Tetragonal MgAl2Te4 from first principles

MgAl2Te4 was built from CaAl2Te4 (P4/nbm; itself a constructed crystal) by replacing Ca by Mg.

How was it computed?
r2SCAN: meta-GGA DFT (our DFT code), gave the structure
PBEsol: plane-wave DFT (VASP), relaxed for itself
HISS+SOC: hybrid DFT (our DFT code), at the r2SCAN geometry

Computing times, on virtual CPUs of a shared AMD EPYC server
Method | k-points | One run
r2SCAN (our DFT code) | 3×3×4 | 52 s on 1 CPU
r2SCAN (VASP) | 3×3×4 | not given
PBEsol (VASP) | 3×3×4 | not given
MS2 (GPAW) | 3×3×4 | not given
HSE06 (VASP) | 2×2×2 | not given
HISS+SOC (our DFT code) | 2×2×2 | 2.3 min on 4 CPUs
One run is the wall time to compute the 14-atom cell from scratch, at fixed geometry with those k-points, plus any analysis of its bands, orbitals and charges, which differs between methods.

A machine-learned potential finds that this structure, once disturbed, distorts and gains at least 100 meV per atom. HISS is a doubly range-separated hybrid on PBE, with exact exchange only at middle range.

Where are the atoms?
The crystal is tetragonal (P4/nbm). Its primitive cell in fractional coordinates:
a, b, c = 7.938, 7.938, 6.735 Å; α, β, γ = 90°, 90°, 90°
Al 0.5 0 0
Al 0 0.5 0
Al 0.5 0 0.5
Al 0 0.5 0.5
Mg 0 0 0
Mg 0.5 0.5 0
Te 0.8195 0.6805 0.2439
Te 0.6805 0.8195 0.7561
Te 0.3195 0.8195 0.2439
Te 0.1805 0.6805 0.7561
Te 0.1805 0.3195 0.2439
Te 0.3195 0.1805 0.7561
Te 0.6805 0.1805 0.2439
Te 0.8195 0.3195 0.7561

What is known of its stability?
At 0 K, PBEsol finds it unstable against strain.

What does the calculation predict?
Property | r2SCAN | PBEsol | HISS+SOC
Band gap (eV) | 0.53 | 0.03 | 0.83
Formation energy (eV/atom) | −0.542 | −0.415 | n/a
Volume per atom (Å³) | 30.31 | 28.73 | n/a
Harmonic-mean electron mass (m_e) | 0.141 | n/a | n/a
Harmonic-mean hole mass (m_e) | 0.44 | n/a | n/a

In r2SCAN the gap is nearly direct; the valence edge is mainly Te p; the conduction edge is mainly Mg s and Al s.